Relaxed surfaces of YTh5 (P-3m1)

Miller indices refer to the conventional cell with roughly a = 3.6 Å, c = 35.2 Å. A slab's termination, or an adsorbate's site, needn't be the most stable one. Unless it was free, the lattice is the bulk crystal's, which may come from another functional.

A (10-16) slab (40 Th and 8 Y atoms, net moment 0.1 μB), relaxed in r2SCAN with the first 20 atoms held:
48
Lattice="3.5744 0 0 0 39.6669 0 0 0 26.109" pbc="T T F"
Th 1.787 17.898 10.998
Th 0 37.792 11.03
Th 1.787 1.156 11.469
Th 0 20.955 11.451
Th 0 4.217 11.923
Th 1.787 24.017 11.905
Th 0 27.048 12.344
Th 1.787 7.274 12.375
Th 0 10.333 12.829
Y 1.787 30.12 12.804
Th 1.787 13.39 13.281
Y 0 33.27 13.305
Th 0 16.449 13.734
Th 1.787 36.342 13.765
Th 1.787 19.506 14.186
Th 0 39.373 14.204
Th 0 22.567 14.64
Th 1.787 2.768 14.658
Th 0 5.825 15.111
Th 1.787 25.598 15.079
Th 1.787 16.201 7.981
Y 0 36.214 7.968
Th 0 19.239 8.3
Th 1.787 39.231 8.357
Th 0 2.593 8.814
Th 1.787 22.34 8.797
Th 0 25.428 9.228
Th 1.787 5.658 9.262
Th 0 8.744 9.721
Th 1.787 28.436 9.687
Y 0 31.583 10.034
Th 1.787 11.814 10.115
Th 0 14.818 10.545
Y 1.787 34.791 10.613
Y 0 28.599 15.496
Th 1.787 8.905 15.564
Th 0 11.909 15.994
Y 1.787 31.807 16.076
Th 1.787 14.979 16.388
Th 0 34.953 16.422
Th 0 18.065 16.847
Th 1.787 37.962 16.882
Th 0 1.383 17.312
Th 1.787 21.13 17.296
Th 1.787 4.484 17.809
Th 0 24.159 17.752
Th 0 7.522 18.128
Y 1.787 27.176 18.141

A (01-15) slab (40 Th and 8 Y atoms, net moment 1.9 μB), relaxed in r2SCAN:
48
Lattice="3.5744 0 0 -1.7872 38.3152 0 0 0 26.2559" pbc="T T F"
Th 1.787 20.37 8.082
Th 0.001 33.038 8.05
Th -0.002 7.645 8.187
Th 1.784 23.722 8.632
Y 0.005 36.513 8.573
Th 0.001 11.016 8.755
Y 1.784 1.701 9.244
Th 1.788 27.168 9.256
Th -0.002 14.422 9.39
Th 1.788 30.668 9.723
Th -0.001 17.958 9.814
Th 1.786 5.329 9.906
Th 1.789 34.36 10.688
Th 0 21.581 10.793
Th 1.787 8.88 10.905
Y 1.788 37.802 11.323
Th 0 25.034 11.371
Th 1.787 12.313 11.514
Th -0.001 28.515 11.93
Y -0.003 3.049 11.957
Th 1.787 15.814 12.041
Th 0.001 31.985 12.494
Th 1.786 19.248 12.645
Th 0 6.542 12.753
Th 0 35.524 13.503
Th 1.789 22.818 13.611
Th -0.001 10.081 13.762
Th 1.787 26.253 14.215
Y 1.79 0.703 14.299
Th 0.001 13.552 14.326
Th 1.787 29.753 14.742
Y 1.787 4.264 14.932
Th 0 17.032 14.885
Th 1.788 33.187 15.351
Th 0 20.486 15.463
Th 1.785 7.707 15.568
Th 0.001 24.109 16.442
Th 1.788 36.737 16.35
Th 1.786 11.398 16.533
Th 0.002 27.644 16.866
Y 0.003 2.05 17.012
Th 1.786 14.899 17
Th -0.001 31.051 17.5
Th 1.79 18.344 17.624
Y -0.005 5.553 17.683
Th 0.002 34.421 18.069
Th -0.001 9.028 18.206
Th 1.788 21.696 18.174

A (10-17) slab (40 Th and 8 Y atoms, net moment 3 μB), relaxed in r2SCAN with the first 28 atoms held:
48
Lattice="3.5744 0 0 1.7872 41.2072 0 0 0 30.7083" pbc="T T F"
Th 1.787 8.168 12.401
Th 3.574 21.88 12.387
Th 1.787 24.9 13.041
Th 3.574 11.188 13.056
Y 3.574 38.693 13.076
Th 3.574 0.52 13.739
Th 1.787 14.21 13.711
Th 3.574 27.925 13.698
Th 1.787 30.92 14.336
Th 1.787 3.516 14.378
Th 3.574 17.23 14.365
Th 3.574 6.54 15.034
Th 1.787 20.252 15.02
Y 3.574 33.955 14.999
Th 1.787 9.56 15.689
Th 3.574 23.272 15.674
Y 1.787 37.065 15.709
Th 3.574 12.582 16.344
Th 1.787 26.297 16.331
Th 3.574 40.1 16.372
Th 3.574 1.888 17.011
Th 1.787 15.602 16.998
Th 3.574 29.292 16.969
Y 1.787 32.327 17.632
Th 1.787 4.912 17.667
Th 3.574 18.624 17.653
Th 3.574 7.933 18.322
Th 1.787 21.645 18.307
Y 1.787 0.962 7.943
Th 3.574 3.837 8.58
Th 1.787 6.756 9.249
Th 3.574 9.797 9.843
Y 1.787 40.448 10.44
Th 1.787 12.8 10.498
Th 1.787 2.141 11.127
Th 3.574 15.819 11.153
Th 3.574 5.134 11.813
Th 1.787 18.847 11.804
Th 1.787 10.965 18.904
Th 3.574 24.678 18.895
Th 3.574 13.994 19.555
Th 1.787 27.671 19.581
Th 1.787 17.012 20.21
Y 3.574 30.571 20.268
Th 3.574 20.016 20.866
Th 1.787 23.056 21.459
Th 3.574 25.975 22.128
Y 1.787 28.85 22.765

A (10-10) slab (40 Th and 8 Y atoms, net moment 2.4 μB), relaxed in r2SCAN with the first 28 atoms held:
48
Lattice="3.5744 0 0 0 35.0498 0 0 0 32.1297" pbc="T T F"
Th 1.787 7.323 12.969
Th 1.787 16.069 12.969
Th 1.787 24.809 12.969
Y 1.787 33.54 12.969
Th 0 4.439 14.001
Th 0 13.154 14.001
Th 0 21.896 14.001
Th 0 30.611 14.001
Y 1.787 1.509 15.033
Th 1.787 10.241 15.033
Th 1.787 18.981 15.033
Th 1.787 27.727 15.033
Th 0 7.323 16.065
Th 0 16.069 16.065
Th 0 24.809 16.065
Y 0 33.54 16.065
Th 1.787 4.439 17.097
Th 1.787 13.154 17.097
Th 1.787 21.896 17.097
Th 1.787 30.611 17.097
Y 0 1.509 18.129
Th 0 10.241 18.129
Th 0 18.981 18.129
Th 0 27.727 18.129
Th 1.787 7.323 19.16
Th 1.787 16.069 19.16
Th 1.787 24.809 19.16
Y 1.787 33.54 19.16
Th 0 30.483 8.056
Th 1.787 27.709 8.921
Y 0 33.44 9.925
Th 0 24.838 9.969
Th 1.787 21.909 10.99
Th 1.787 30.64 11.003
Y 0 1.347 11.993
Th 0 19 12.01
Th 0 27.729 11.966
Th 0 4.41 20.098
Th 0 21.876 20.117
Th 0 13.141 20.154
Th 1.787 10.219 21.142
Th 1.787 18.971 21.149
Y 1.787 1.578 21.166
Th 0 16.045 22.166
Th 0 7.345 22.287
Th 1.787 4.522 23.047
Th 1.787 13.187 23.214
Th 0 10.374 24.055

A (01-11) slab (40 Th and 8 Y atoms, net moment 2.5 μB), relaxed in r2SCAN:
48
Lattice="3.5744 0 0 -1.7872 35.1863 0 0 0 31.2916" pbc="T T F"
Th 0 24.798 8.207
Th 1.787 30.644 8.664
Th 1.787 22.082 9.242
Th 0 27.935 9.648
Y 1.787 33.737 10.217
Th 0 19.335 10.531
Th 1.787 25.208 11.113
Th 0 31.062 11.604
Th 1.787 16.51 11.737
Y 0 1.674 11.883
Th 0 22.389 12.286
Th 1.787 7.643 12.596
Th 1.787 28.268 12.739
Th 0 13.69 12.955
Y 0 34.127 13.239
Th 1.787 19.565 13.53
Th 0 4.933 13.58
Th 1.787 10.845 14.027
Th 0 25.446 14.161
Th 1.787 31.313 14.644
Th 0 16.742 14.746
Y 1.787 2.141 14.868
Th 1.787 22.638 15.323
Th 0 8.07 15.495
Th 0 28.478 15.797
Th 1.787 13.91 15.968
Y 1.787 34.407 16.423
Th 0 19.806 16.546
Th 1.787 5.235 16.647
Th 0 11.102 17.131
Th 1.787 25.703 17.265
Th 0 31.615 17.712
Th 1.787 16.983 17.762
Y 0 2.421 18.053
Th 0 22.858 18.337
Th 1.787 8.28 18.553
Th 1.787 28.905 18.695
Th 0 14.159 19.005
Y 0 34.874 19.408
Th 1.787 20.038 19.554
Th 0 5.486 19.688
Th 1.787 11.34 20.179
Th 0 17.213 20.761
Y 1.787 2.811 21.074
Th 0 8.613 21.644
Th 1.787 14.466 22.049
Th 1.787 5.904 22.628
Th 0 11.749 23.084

A (01-14) slab (40 Th and 8 Y atoms, net moment 2.3 μB), relaxed in r2SCAN:
48
Lattice="3.5744 0 0 0 37.1727 0 0 0 27.3018" pbc="T T F"
Th 0 30.958 8.055
Th 0 12.491 8.178
Y 0 34.341 8.863
Th 0 15.77 8.976
Th 1.787 25.102 8.963
Th 1.787 6.581 9.112
Th 1.787 28.528 9.619
Y 0 0.609 9.781
Th 1.787 10.007 9.758
Th 0 19.138 9.832
Th 0 22.606 10.518
Th 0 4.178 10.686
Th 1.787 32.043 10.816
Th 1.787 13.481 10.985
Th 0 26.196 11.682
Y 1.787 35.423 11.699
Th 0 7.696 11.838
Th 1.787 16.869 11.805
Th 0 29.575 12.549
Y 1.787 1.76 12.573
Th 1.787 20.307 12.587
Th 0 11.052 12.731
Th 1.787 23.705 13.405
Th 1.787 5.207 13.592
Th 0 32.997 13.71
Th 0 14.498 13.897
Th 1.787 27.151 14.571
Th 0 17.896 14.715
Y 0 36.444 14.729
Th 1.787 8.629 14.753
Th 0 21.335 15.497
Th 1.787 30.508 15.464
Y 0 2.781 15.602
Th 1.787 12.008 15.619
Th 0 24.723 16.317
Th 0 6.161 16.486
Th 1.787 34.026 16.616
Th 1.787 15.597 16.784
Y 1.787 0.422 17.521
Th 1.787 19.066 17.47
Th 0 28.197 17.544
Th 0 9.676 17.682
Th 0 31.623 18.19
Th 0 13.102 18.339
Th 1.787 22.434 18.326
Y 1.787 3.863 18.439
Th 1.787 25.713 19.124
Th 1.787 7.246 19.247

A (01-12) slab (40 Th and 8 Y atoms, net moment 2.4 μB), relaxed in r2SCAN:
48
Lattice="3.5744 0 0 0 35.5924 0 0 0 29.3315" pbc="T T F"
Th 1.787 30.601 8.143
Th 0 24.723 8.16
Th 0 27.973 9.331
Th 1.787 22.097 9.43
Y 1.787 33.817 9.432
Th 0 16.156 9.609
Y 1.787 1.486 10.835
Th 0 19.403 10.786
Th 1.787 13.509 10.881
Th 1.787 25.378 11.023
Th 0 31.263 11.036
Th 0 7.512 11.066
Th 0 10.81 12.223
Th 1.787 4.882 12.26
Th 0 22.65 12.437
Th 1.787 28.568 12.378
Y 0 34.463 12.405
Th 1.787 16.776 12.476
Y 0 2.201 13.773
Th 1.787 19.94 13.837
Th 1.787 8.169 13.922
Th 0 14.044 13.891
Th 0 25.873 14.033
Th 1.787 31.773 14.04
Th 0 5.435 15.291
Th 1.787 11.335 15.298
Th 1.787 23.164 15.441
Th 0 29.038 15.409
Th 0 17.268 15.495
Y 1.787 35.006 15.559
Y 1.787 2.745 16.926
Th 1.787 14.558 16.894
Th 0 20.432 16.855
Th 0 8.64 16.953
Th 1.787 26.398 17.108
Th 0 32.325 17.071
Th 1.787 5.945 18.296
Th 0 11.829 18.309
Th 1.787 29.696 18.266
Y 0 0.13 18.496
Th 1.787 17.805 18.545
Th 0 23.699 18.45
Th 1.787 21.051 19.722
Y 0 3.391 19.899
Th 0 15.11 19.901
Th 1.787 9.235 20.001
Th 0 6.607 21.188
Th 1.787 12.484 21.172
